Relaxed structures from a DFT study of O on C's site in SiC (P63mc)

They can include metastable forms and reference structures, such as a clean host or a free molecule. Learned potentials proposed many of the starting structures, and made any amorphous part.

A periodic cell (C199OSi200, charge +2), relaxed in r2SCAN:
400
Lattice="15.3894 0 0 -7.6947 13.3276 0 0 0 20.1543" pbc="T T T"
C 0 0.002 1.889
C 6.155 0 1.889
C 9.234 0 1.889
C -1.539 2.666 1.888
C 1.539 2.666 1.888
C 4.616 2.666 1.889
C 7.694 2.666 1.889
C 10.772 2.666 1.889
C -3.078 5.331 1.888
C 0 5.331 1.888
C 3.077 5.331 1.888
C 6.156 5.334 1.89
C 9.233 5.334 1.89
C -4.616 7.996 1.889
C -1.539 7.997 1.888
C 1.538 7.997 1.888
C 4.615 7.996 1.889
C 7.694 8.001 1.909
C -3.08 10.662 1.89
C 0 10.662 1.889
C 3.08 10.662 1.89
C 6.159 10.66 1.909
C 9.23 10.66 1.909
C -4.619 13.326 1.89
C 4.618 13.326 1.89
Si 7.694 9.774 2.386
Si 0 1.785 2.516
Si 3.077 1.781 2.516
Si 6.155 1.777 2.518
Si 9.233 1.777 2.518
Si 12.312 1.781 2.516
Si -1.538 4.444 2.517
Si 1.537 4.444 2.517
Si 4.613 4.442 2.516
Si 7.694 4.44 2.516
Si 10.776 4.442 2.516
Si -3.071 7.104 2.516
Si 0 7.107 2.517
Si 3.071 7.104 2.516
Si 6.143 7.102 2.509
Si 9.246 7.102 2.509
Si -4.605 9.766 2.509
Si -1.537 9.771 2.516
Si 1.536 9.771 2.516
Si 4.605 9.766 2.509
Si -3.076 12.441 2.516
Si 0 12.439 2.518
Si 3.075 12.441 2.516
Si -6.157 12.453 2.509
Si 6.156 12.453 2.509
C 0 1.775 4.414
C 3.074 1.775 4.413
C 6.155 1.778 4.414
C 9.234 1.778 4.414
C 12.315 1.775 4.413
C -1.539 4.443 4.414
C 1.539 4.443 4.414
C 4.616 4.447 4.413
C 7.694 4.445 4.414
C 10.772 4.447 4.413
C -3.08 7.109 4.414
C 0 7.108 4.414
C 3.079 7.109 4.414
C 6.159 7.129 4.41
C 9.23 7.129 4.41
C -4.637 9.766 4.41
C -1.543 9.771 4.413
C 1.542 9.771 4.413
C 4.636 9.766 4.41
O 7.694 9.774 4.418
C -6.172 12.426 4.41
C -3.08 12.438 4.414
C 0 12.439 4.414
C 3.08 12.438 4.414
C 6.172 12.426 4.41
Si 3.09 0.008 5.044
Si 6.159 0.002 5.04
Si 9.23 0.002 5.04
Si 12.298 0.008 5.044
Si -1.539 2.669 5.041
Si 1.538 2.669 5.041
Si 4.618 2.665 5.04
Si 7.694 2.662 5.04
Si 10.77 2.665 5.04
Si -3.075 5.33 5.041
Si 0 5.331 5.04
Si 3.074 5.33 5.041
Si 6.155 5.316 5.044
Si 9.234 5.316 5.044
Si -1.536 7.995 5.041
Si 1.536 7.995 5.041
Si -3.065 10.669 5.044
Si 0 10.664 5.04
Si 3.064 10.669 5.044
Si 0 0.015 5.051
Si 7.694 7.885 5.076
Si -4.604 7.989 5.051
Si 4.604 7.989 5.051
Si -6.059 10.718 5.076
Si 6.058 10.718 5.076
C 0 0.002 6.928
C 3.075 0 6.926
C 6.155 0 6.927
C 9.234 0 6.927
C 12.313 0 6.926
C -1.539 2.666 6.927
C 1.538 2.666 6.927
C 4.616 2.666 6.927
C 7.694 2.666 6.927
C 10.773 2.666 6.927
C -3.077 5.331 6.927
C 0 5.331 6.927
C 3.077 5.331 6.927
C 6.155 5.333 6.926
C 9.234 5.333 6.926
C -4.615 7.996 6.928
C -1.539 7.996 6.927
C 1.538 7.996 6.927
C 4.615 7.996 6.928
C 7.694 8.014 6.913
C -3.08 10.661 6.926
C 0 10.661 6.927
C 3.079 10.661 6.926
C 6.171 10.654 6.913
C 9.218 10.654 6.913
Si 1.541 0.896 7.565
Si 4.62 0.891 7.562
Si 7.694 0.889 7.562
Si 10.769 0.891 7.562
Si 13.848 0.896 7.565
Si 6.155 3.55 7.562
Si 9.234 3.55 7.562
Si 0 3.556 7.563
Si 3.077 3.555 7.562
Si 12.312 3.555 7.562
Si -1.537 6.219 7.563
Si 1.537 6.219 7.563
Si 4.611 6.215 7.565
Si 7.694 6.205 7.564
Si 10.778 6.215 7.565
Si -3.071 8.883 7.565
Si 0 8.885 7.562
Si 3.07 8.883 7.565
Si 6.143 8.878 7.567
Si 9.246 8.878 7.567
Si -4.604 11.558 7.564
Si -1.535 11.553 7.562
Si 1.535 11.553 7.562
Si 4.604 11.558 7.564
Si 7.694 11.565 7.567
C 7.694 6.224 9.449
C 6.156 8.886 9.449
C 9.233 8.886 9.449
C -4.621 11.548 9.449
C 4.621 11.548 9.449
C 7.694 11.55 9.449
C 1.538 0.889 9.454
C 4.616 0.888 9.453
C 7.694 0.889 9.453
C 10.773 0.888 9.453
C 13.851 0.889 9.454
C 0 3.554 9.454
C 3.077 3.554 9.454
C 6.156 3.555 9.453
C 9.233 3.555 9.453
C 12.311 3.554 9.454
C -1.539 6.22 9.454
C 1.539 6.22 9.454
C 4.616 6.22 9.454
C 10.773 6.22 9.454
C -3.078 8.885 9.454
C 0 8.885 9.454
C 3.077 8.885 9.454
C -1.54 11.55 9.453
C 1.539 11.55 9.453
Si 0 0.004 10.081
Si 3.077 0.003 10.08
Si 6.156 0 10.08
Si 9.233 0 10.08
Si 12.312 0.003 10.08
Si -1.539 2.668 10.081
Si 1.538 2.668 10.081
Si 4.616 2.666 10.08
Si 7.694 2.665 10.08
Si 10.773 2.666 10.08
Si -3.076 5.33 10.081
Si 0 5.331 10.081
Si 3.075 5.33 10.081
Si 6.153 5.33 10.08
Si 9.236 5.33 10.08
Si -4.614 7.995 10.081
Si -1.537 7.995 10.081
Si 1.537 7.995 10.081
Si 4.613 7.995 10.081
Si 7.694 7.997 10.081
Si -6.156 10.662 10.081
Si -3.076 10.661 10.08
Si 0 10.661 10.08
Si 3.076 10.661 10.08
Si 6.156 10.662 10.081
C 0 -0.001 11.965
C 3.078 -0.001 11.965
C 6.155 0 11.966
C 9.233 0 11.966
C 12.311 -0.001 11.965
C -1.539 2.665 11.967
C 1.539 2.665 11.967
C 4.617 2.666 11.966
C 7.694 2.666 11.966
C 10.772 2.666 11.966
C -3.079 5.331 11.967
C 0 5.331 11.967
C 3.078 5.331 11.967
C 6.156 5.332 11.965
C 9.232 5.332 11.965
C -4.618 7.997 11.965
C -1.539 7.997 11.967
C 1.539 7.997 11.967
C 4.617 7.997 11.965
C 7.694 7.997 11.964
C -6.157 10.662 11.964
C -3.079 10.663 11.965
C 0 10.663 11.966
C 3.078 10.663 11.965
C 6.156 10.662 11.964
Si 0 1.778 12.598
Si 3.078 1.777 12.598
Si 6.156 1.777 12.598
Si 9.233 1.777 12.598
Si 12.311 1.777 12.598
Si -1.539 4.443 12.598
Si 1.538 4.443 12.598
Si 4.616 4.442 12.598
Si 7.694 4.442 12.598
Si 10.772 4.442 12.598
Si -3.077 7.108 12.598
Si 0 7.108 12.598
Si 3.077 7.108 12.598
Si 6.155 7.108 12.597
Si 9.234 7.108 12.597
Si -4.616 9.774 12.597
Si -1.539 9.774 12.598
Si 1.538 9.774 12.598
Si 4.616 9.774 12.597
Si 7.694 9.774 12.598
Si -6.156 12.44 12.597
Si -3.077 12.44 12.598
Si 0 12.44 12.598
Si 3.077 12.44 12.598
Si 6.155 12.44 12.597
C 0 1.777 14.492
C 3.078 1.777 14.492
C 6.156 1.777 14.493
C 9.233 1.777 14.493
C 12.311 1.777 14.492
C -1.539 4.443 14.493
C 1.539 4.443 14.493
C 4.617 4.443 14.492
C 7.694 4.443 14.492
C 10.772 4.443 14.492
C -3.079 7.108 14.492
C 0 7.108 14.493
C 3.078 7.108 14.492
C 6.156 7.108 14.492
C 9.233 7.108 14.492
C -4.617 9.774 14.492
C -1.54 9.774 14.492
C 1.539 9.774 14.492
C 4.617 9.774 14.492
C 7.694 9.774 14.492
C -6.156 12.439 14.492
C -3.078 12.439 14.492
C 0 12.44 14.493
C 3.078 12.439 14.492
C 6.155 12.439 14.492
Si 0 0.001 15.113
Si 3.078 0 15.114
Si 6.156 0 15.115
Si 9.233 0 15.115
Si 12.311 0 15.114
Si -1.539 2.666 15.114
Si 1.539 2.666 15.114
Si 4.617 2.665 15.114
Si 7.694 2.665 15.115
Si 10.772 2.665 15.114
Si -3.078 5.331 15.114
Si 0 5.331 15.114
Si 3.078 5.331 15.114
Si 6.156 5.331 15.114
Si 9.233 5.331 15.114
Si -4.617 7.997 15.113
Si -1.539 7.997 15.114
Si 1.538 7.997 15.114
Si 4.616 7.997 15.113
Si 7.694 7.996 15.113
Si -6.156 10.663 15.113
Si -3.078 10.663 15.114
Si 0 10.663 15.114
Si 3.077 10.663 15.114
Si 6.155 10.663 15.113
C 0 0 17.005
C 3.078 0 17.006
C 6.155 0 17.006
C 9.233 0 17.006
C 12.311 0 17.006
C -1.539 2.666 17.005
C 1.539 2.666 17.005
C 4.617 2.666 17.005
C 7.694 2.666 17.006
C 10.772 2.666 17.005
C -3.078 5.331 17.005
C 0 5.331 17.004
C 3.078 5.331 17.005
C 6.156 5.332 17.006
C 9.233 5.332 17.006
C -4.617 7.997 17.005
C -1.539 7.997 17.005
C 1.539 7.997 17.005
C 4.616 7.997 17.005
C 7.694 7.997 17.006
C -6.156 10.662 17.006
C -3.079 10.662 17.006
C 0 10.662 17.005
C 3.078 10.662 17.006
C 6.156 10.662 17.006
Si 1.539 0.89 17.631
Si 4.617 0.889 17.633
Si 7.694 0.889 17.633
Si 10.772 0.889 17.633
Si 13.85 0.89 17.631
Si 0 3.555 17.632
Si 3.078 3.554 17.632
Si 6.156 3.553 17.633
Si 9.233 3.553 17.633
Si 12.311 3.554 17.632
Si -1.539 6.22 17.632
Si 1.538 6.22 17.632
Si 4.616 6.219 17.631
Si 7.694 6.219 17.631
Si 10.773 6.219 17.631
Si -3.077 8.885 17.631
Si 0 8.885 17.632
Si 3.076 8.885 17.631
Si 6.154 8.884 17.627
Si 9.235 8.884 17.627
Si -4.617 11.551 17.631
Si -1.539 11.551 17.633
Si 1.538 11.551 17.633
Si 4.616 11.551 17.631
Si 7.694 11.552 17.627
C 1.539 0.889 19.531
C 4.616 0.888 19.532
C 7.694 0.889 19.532
C 10.773 0.888 19.532
C 13.85 0.889 19.531
C 0 3.554 19.53
C 3.078 3.554 19.531
C 6.156 3.555 19.532
C 9.233 3.555 19.532
C 12.311 3.554 19.531
C -1.539 6.22 19.53
C 1.538 6.22 19.53
C 4.616 6.22 19.531
C 7.694 6.221 19.537
C 10.773 6.22 19.531
C -3.078 8.885 19.531
C 0 8.885 19.531
C 3.077 8.885 19.531
C 6.155 8.885 19.533
C 9.234 8.885 19.533
C -4.618 11.55 19.537
C -1.54 11.551 19.532
C 1.539 11.551 19.532
C 4.618 11.55 19.537
C 7.694 11.551 19.533
Si 0 0.007 20.145
Si 3.078 0.004 20.149
Si 12.311 0.004 20.149
Si -1.539 2.668 20.149
Si 1.538 2.668 20.149
Si -3.076 5.33 20.149
Si 3.075 5.33 20.149
Si 6.152 5.329 20.149
Si 9.236 5.329 20.149
Si -4.612 7.994 20.145
Si -1.537 7.995 20.149
Si 1.537 7.995 20.149
Si 4.611 7.994 20.145
Si 7.694 7.996 20.132
Si -6.156 10.663 20.132
Si -3.075 10.661 20.149
Si 3.074 10.661 20.149
Si 6.155 10.663 20.132
Si 6.156 0 20.151
Si 9.233 0 20.151
Si 4.616 2.666 20.15
Si 7.694 2.665 20.151
Si 10.773 2.666 20.15
Si 0 5.331 20.15
Si 0 10.661 20.15

A periodic cell (C199OSi200, charge +1, net moment 1 μB), relaxed in r2SCAN:
400
Lattice="15.3894 0 0 -7.6947 13.3276 0 0 0 20.1543" pbc="T T T"
Si 9.236 -0.001 -0.001
Si 12.315 -0.001 0.002
Si -1.536 2.664 -0.001
Si 1.541 7.995 -0.001
Si 3.081 10.66 0.002
Si 6.17 10.654 0.009
C 6.157 0 1.888
C 9.235 -0.001 1.889
C -1.537 2.662 1.89
C 1.54 2.664 1.888
C 4.618 2.665 1.889
C 7.696 2.665 1.888
C 10.775 2.66 1.887
C -3.072 5.326 1.888
C 0.004 5.329 1.889
C 3.08 5.331 1.888
C 6.16 5.332 1.888
C 9.241 5.322 1.884
C -4.606 7.99 1.886
C -1.532 7.994 1.888
C 1.543 7.997 1.89
C 4.62 7.998 1.891
C 7.709 7.983 1.889
C 6.189 10.643 1.945
C -6.137 10.657 1.889
C -3.067 10.661 1.884
C 0.006 10.663 1.887
C 3.086 10.662 1.893
C -7.694 13.324 1.891
C -4.616 13.324 1.888
C 4.621 13.321 1.893
Si 7.749 9.742 2.444
Si 0.002 1.778 2.52
Si 3.078 1.777 2.516
Si 6.156 1.777 2.518
Si 9.234 1.776 2.519
Si 12.313 1.776 2.521
Si -1.533 4.439 2.519
Si 1.541 4.441 2.518
Si 4.617 4.442 2.516
Si 7.698 4.439 2.516
Si 10.78 4.435 2.517
Si -3.065 7.1 2.516
Si 0.006 7.105 2.519
Si 3.078 7.106 2.52
Si 6.154 7.106 2.506
Si 9.256 7.089 2.509
Si -4.589 9.764 2.509
Si -1.528 9.771 2.517
Si 1.541 9.773 2.521
Si 4.614 9.769 2.528
Si -6.155 12.441 2.506
Si -3.073 12.438 2.516
Si 0.001 12.439 2.519
Si 3.076 12.44 2.522
Si 6.158 12.444 2.528
O 8.035 9.577 4.25
C 0.001 1.771 4.416
C 3.072 1.77 4.413
C 6.153 1.779 4.414
C 9.229 1.782 4.415
C 12.304 1.79 4.417
C -1.533 4.439 4.415
C 1.543 4.44 4.414
C 7.696 4.447 4.412
C 10.779 4.44 4.413
C 4.621 4.451 4.413
C -3.065 7.101 4.412
C 0.006 7.105 4.415
C 3.084 7.11 4.416
C 6.174 7.148 4.402
C 9.26 7.087 4.408
C -4.585 9.761 4.408
C -1.533 9.77 4.413
C 1.524 9.774 4.417
C 4.57 9.771 4.419
C -6.181 12.404 4.402
C -3.081 12.436 4.412
C -0.006 12.441 4.415
C 3.066 12.446 4.418
C 6.134 12.481 4.419
Si 6.153 0.003 5.038
Si 9.223 0.006 5.041
Si 15.381 0.002 5.046
Si 1.538 2.665 5.04
Si 4.616 2.666 5.038
Si 7.691 2.667 5.038
Si 10.768 2.669 5.041
Si 13.849 2.665 5.041
Si -3.07 5.324 5.039
Si 0.004 5.329 5.039
Si 3.078 5.333 5.04
Si 6.162 5.336 5.037
Si 9.245 5.312 5.039
Si 7.739 7.921 5.03
Si -4.591 7.982 5.04
Si -1.529 7.993 5.039
Si 1.539 7.998 5.041
Si 4.611 8.003 5.046
Si -6.068 10.662 5.03
Si -3.055 10.662 5.039
Si -0.006 10.664 5.041
Si -4.618 13.32 5.037
Si 12.284 0.024 5.05
Si 3.044 10.674 5.05
Si 5.925 10.795 5.15
C 6.149 0.002 6.926
C 9.225 0.005 6.931
C 12.299 0.011 6.937
C 1.536 2.666 6.927
C 4.612 2.668 6.925
C 7.69 2.67 6.926
C 10.766 2.671 6.929
C 13.848 2.666 6.929
C -3.077 5.33 6.927
C 0 5.331 6.927
C 3.077 5.334 6.927
C 6.154 5.34 6.921
C 9.233 5.335 6.925
C -4.614 7.995 6.924
C -1.538 7.996 6.927
C 1.538 7.998 6.929
C 4.615 8.003 6.928
C 7.697 8.026 6.891
C 9.209 10.646 6.891
C -3.082 10.661 6.925
C -0.008 10.665 6.929
C 3.062 10.668 6.937
C -4.626 13.325 6.921
C 7.688 13.326 6.928
C 6.124 10.68 6.982
Si 7.693 6.223 7.547
Si -4.62 11.55 7.547
Si 1.534 0.891 7.559
Si 4.612 0.89 7.557
Si 7.687 0.893 7.56
Si 10.761 0.898 7.566
Si 13.842 0.893 7.565
Si -0.002 3.555 7.56
Si 3.074 3.556 7.559
Si 6.152 3.557 7.557
Si 9.228 3.556 7.562
Si 12.309 3.554 7.561
Si -1.538 6.219 7.56
Si 1.537 6.221 7.56
Si 4.612 6.223 7.559
Si 10.776 6.217 7.559
Si -3.074 8.884 7.56
Si -0.002 8.887 7.561
Si 3.07 8.891 7.565
Si 6.146 8.893 7.56
Si 9.24 8.881 7.556
Si -1.544 11.554 7.562
Si 1.525 11.556 7.566
Si 4.584 11.57 7.587
Si 7.683 11.555 7.56
C 7.692 6.23 9.441
C 6.154 8.887 9.45
C 9.23 8.887 9.445
C -4.627 11.548 9.441
C 7.692 11.551 9.45
C 1.534 0.89 9.452
C 4.611 0.89 9.45
C 7.688 0.892 9.454
C 10.765 0.894 9.459
C 13.845 0.889 9.457
C -0.003 3.555 9.454
C 3.074 3.556 9.453
C 6.152 3.559 9.45
C 9.229 3.559 9.454
C 12.309 3.555 9.455
C -1.54 6.221 9.454
C 1.537 6.222 9.454
C 4.613 6.223 9.452
C 10.772 6.221 9.452
C -3.08 8.885 9.452
C -0.002 8.887 9.455
C 3.075 8.889 9.457
C -1.545 11.553 9.454
C 1.53 11.555 9.459
C 4.6 11.56 9.473
Si 3.072 0.001 10.073
Si 6.151 0.002 10.078
Si 9.227 0.004 10.082
Si 12.303 0.008 10.088
Si 15.385 0.003 10.079
Si 1.536 2.668 10.078
Si 4.613 2.668 10.076
Si 7.69 2.669 10.078
Si 10.768 2.67 10.081
Si 13.848 2.667 10.08
Si -3.078 5.332 10.078
Si -0.002 5.332 10.078
Si 3.075 5.333 10.078
Si 6.152 5.335 10.073
Si 9.231 5.335 10.074
Si -4.617 7.997 10.076
Si -1.54 7.997 10.078
Si 1.536 7.998 10.08
Si 4.613 7.999 10.079
Si 7.691 8.001 10.077
Si -3.083 10.662 10.074
Si -0.006 10.664 10.081
Si 3.067 10.666 10.088
Si 6.147 10.667 10.078
Si 9.228 10.663 10.077
C 3.075 -0.001 11.962
C 6.153 0.001 11.966
C 9.23 0.002 11.969
C 12.308 0.004 11.973
C 15.387 0 11.966
C -1.541 2.667 11.968
C 1.537 2.666 11.966
C 4.615 2.667 11.964
C 7.692 2.668 11.966
C 10.77 2.668 11.968
C -3.079 5.332 11.966
C -0.001 5.332 11.966
C 3.077 5.333 11.966
C 6.155 5.334 11.962
C 9.231 5.334 11.963
C -4.619 7.998 11.963
C -1.541 7.998 11.966
C 1.537 7.998 11.968
C 4.616 7.999 11.966
C 7.693 7.999 11.963
C -3.082 10.663 11.963
C -0.003 10.663 11.968
C 3.073 10.663 11.973
C 6.153 10.664 11.966
C 9.231 10.662 11.963
Si -0.002 1.778 12.597
Si 3.076 1.777 12.595
Si 6.154 1.778 12.596
Si 9.231 1.779 12.598
Si 12.309 1.78 12.601
Si -1.54 4.444 12.597
Si 1.538 4.443 12.597
Si 4.616 4.444 12.595
Si 7.693 4.444 12.595
Si 10.771 4.445 12.596
Si -3.079 7.109 12.596
Si -0.001 7.109 12.597
Si 3.076 7.109 12.597
Si 6.154 7.11 12.596
Si 9.232 7.11 12.595
Si -4.619 9.774 12.595
Si -1.542 9.774 12.596
Si 1.535 9.774 12.601
Si 4.614 9.775 12.599
Si 7.692 9.775 12.596
Si -6.158 12.44 12.596
Si -3.08 12.44 12.595
Si -0.003 12.44 12.598
Si 3.074 12.441 12.601
Si 6.153 12.441 12.599
C 0 1.776 14.493
C 3.078 1.777 14.49
C 6.155 1.777 14.491
C 9.233 1.778 14.493
C 12.311 1.777 14.496
C -1.539 4.442 14.493
C 1.539 4.442 14.492
C 4.617 4.443 14.49
C 7.694 4.443 14.491
C 10.772 4.443 14.492
C -3.078 7.108 14.491
C 0 7.108 14.493
C 3.078 7.109 14.493
C 6.156 7.109 14.491
C 9.233 7.109 14.491
C -4.617 9.774 14.491
C -1.54 9.774 14.492
C 1.539 9.774 14.496
C 4.617 9.774 14.494
C 7.694 9.774 14.492
C -6.156 12.439 14.491
C -3.079 12.439 14.491
C -0.001 12.44 14.493
C 3.077 12.44 14.496
C 6.155 12.439 14.494
Si 0 0 15.115
Si 3.078 0 15.113
Si 6.155 0 15.114
Si 9.233 0.001 15.116
Si 12.311 -0.001 15.118
Si -1.539 2.666 15.116
Si 1.539 2.665 15.114
Si 4.617 2.666 15.113
Si 7.694 2.666 15.114
Si 10.772 2.666 15.116
Si -3.078 5.331 15.114
Si 0 5.331 15.115
Si 3.078 5.331 15.114
Si 6.156 5.331 15.113
Si 9.234 5.331 15.113
Si -4.616 7.996 15.112
Si -1.538 7.997 15.114
Si 1.539 7.997 15.116
Si 4.617 7.997 15.115
Si 7.695 7.996 15.113
Si -6.156 10.662 15.113
Si -3.078 10.662 15.113
Si 0 10.663 15.116
Si 3.078 10.663 15.118
Si 6.156 10.662 15.116
C 3.079 -0.001 17.004
C 6.157 0 17.004
C 9.235 -0.001 17.006
C -1.537 2.664 17.006
C 1.54 2.664 17.004
C 4.618 2.665 17.004
C 7.695 2.665 17.004
C 10.774 2.664 17.005
C -3.076 5.33 17.004
C 0.002 5.33 17.005
C 3.08 5.331 17.004
C 6.157 5.33 17.004
C 9.235 5.33 17.004
C -4.614 7.995 17.003
C -1.537 7.996 17.004
C 1.541 7.996 17.006
C 4.619 7.996 17.007
C 7.697 7.995 17.005
C -6.154 10.661 17.005
C -3.076 10.661 17.004
C 0.002 10.662 17.005
C 3.082 10.662 17.01
C 6.159 10.66 17.008
C -7.693 13.326 17.007
C 4.619 13.324 17.01
Si 1.541 0.888 17.633
Si 4.618 0.888 17.633
Si 7.696 0.888 17.633
Si 10.774 0.887 17.635
Si 13.852 0.888 17.635
Si 0.002 3.553 17.634
Si 3.079 3.553 17.633
Si 6.157 3.553 17.633
Si 9.235 3.552 17.632
Si 12.313 3.552 17.634
Si -1.537 6.218 17.633
Si 1.541 6.219 17.634
Si 4.618 6.218 17.633
Si 7.697 6.217 17.63
Si 10.776 6.217 17.631
Si -3.074 8.884 17.631
Si 0.002 8.885 17.634
Si 3.079 8.884 17.635
Si 6.158 8.884 17.634
Si 9.238 8.883 17.629
Si 4.622 11.548 17.641
Si 7.697 11.549 17.634
Si -4.613 11.55 17.63
Si -1.536 11.551 17.632
Si 1.541 11.55 17.635
C 1.541 0.887 19.531
C 4.619 0.888 19.53
C 7.697 0.887 19.53
C 10.776 0.884 19.532
C 13.853 0.886 19.533
C 9.236 3.55 19.529
C 0.002 3.552 19.531
C 3.08 3.553 19.53
C 6.157 3.553 19.53
C 12.314 3.551 19.531
C -1.536 6.218 19.53
C 1.541 6.219 19.531
C 4.62 6.219 19.531
C 7.699 6.214 19.53
C 10.777 6.216 19.529
C -3.073 8.883 19.529
C 0.004 8.884 19.531
C 3.081 8.884 19.533
C 6.162 8.882 19.537
C 9.24 8.882 19.529
C -4.61 11.55 19.53
C 1.545 11.55 19.532
C 4.629 11.544 19.548
C 7.701 11.547 19.537
C -1.534 11.55 19.529
Si 3.081 0 20.149
Si 6.157 5.328 20.149
Si 9.24 5.324 20.147
Si -4.608 7.991 20.146
Si 7.702 7.988 20.137
Si -6.145 10.66 20.137
Si -3.069 10.66 20.147
Si 0.002 0.001 20.151
Si 6.159 0 20.151
Si 1.541 2.665 20.152
Si 4.618 2.665 20.151
Si 7.697 2.663 20.151
Si 10.776 2.662 20.151
Si -3.073 5.327 20.151
Si 0.003 5.329 20.152
Si 3.079 5.33 20.152
Si -1.533 7.994 20.151
Si 4.617 7.994 20.151
Si 0.005 10.661 20.151
